Relaxed surfaces of Na2HgO2 (I4/mmm)

Miller indices refer to the conventional cell with roughly a = 3.4 Å, c = 13.3 Å. A slab's termination, or an adsorbate's site, needn't be the most stable one. Unless it was free, the lattice is the bulk crystal's, which may come from another functional.

A (001) slab (2 Hg, 4 Na and 4 O atoms), relaxed in RPBE:
10
Lattice="3.5689 0 0 0 3.5689 0 0 0 26.3859" pbc="T T F"
Na 0 0 7.473
O 1.784 1.784 7.778
Hg 1.784 1.784 9.792
O 1.784 1.784 11.801
Na 0 0 12.183
Na 1.784 1.784 14.203
O 0 0 14.585
Hg 0 0 16.594
O 0 0 18.608
Na 1.784 1.784 18.913

A (001) slab with H added as an adsorbate (1 H, 4 Hg, 8 Na and 8 O atoms, net moment 1 μB), relaxed in RPBE with the first 14 atoms held:
21
Lattice="3.5689 3.5689 0 -3.5689 3.5689 0 0 0 26.3859" pbc="T T F"
Na 0 0 6.223
Na 0 3.569 6.223
O -1.784 1.784 6.528
O 1.784 1.784 6.528
Hg -1.784 1.784 8.542
Hg 1.784 1.784 8.542
O -1.784 1.784 10.551
O 1.784 1.784 10.551
Na 0 0 10.933
Na 0 3.569 10.933
Na -1.784 1.784 12.953
Na 1.784 1.784 12.953
O 0 0 13.335
O 0 3.569 13.335
Hg -0.002 3.573 15.362
Hg -0.002 0.015 15.47
O -0.007 3.576 17.384
Na -1.784 1.793 18.124
Na 1.778 1.793 18.123
O -0.004 0.012 18.823
H -0.004 0.008 19.796

A (001) slab (4 Hg, 8 Na and 8 O atoms), relaxed in RPBE with the first 14 atoms held:
20
Lattice="3.5689 3.5689 0 -3.5689 3.5689 0 0 0 26.3859" pbc="T T F"
Na 0 0 6.223
Na 0 3.569 6.223
O -1.784 1.784 6.528
O 1.784 1.784 6.528
Hg -1.784 1.784 8.542
Hg 1.784 1.784 8.542
O -1.784 1.784 10.551
O 1.784 1.784 10.551
Na 0 0 10.933
Na 0 3.569 10.933
Na -1.784 1.784 12.953
Na 1.784 1.784 12.953
O 0 0 13.335
O 0 3.569 13.335
Hg -3.566 3.567 15.344
Hg 0.004 3.567 15.344
O -3.563 3.565 17.357
O 0.007 3.565 17.358
Na -1.778 1.781 17.664
Na -1.778 5.349 17.664
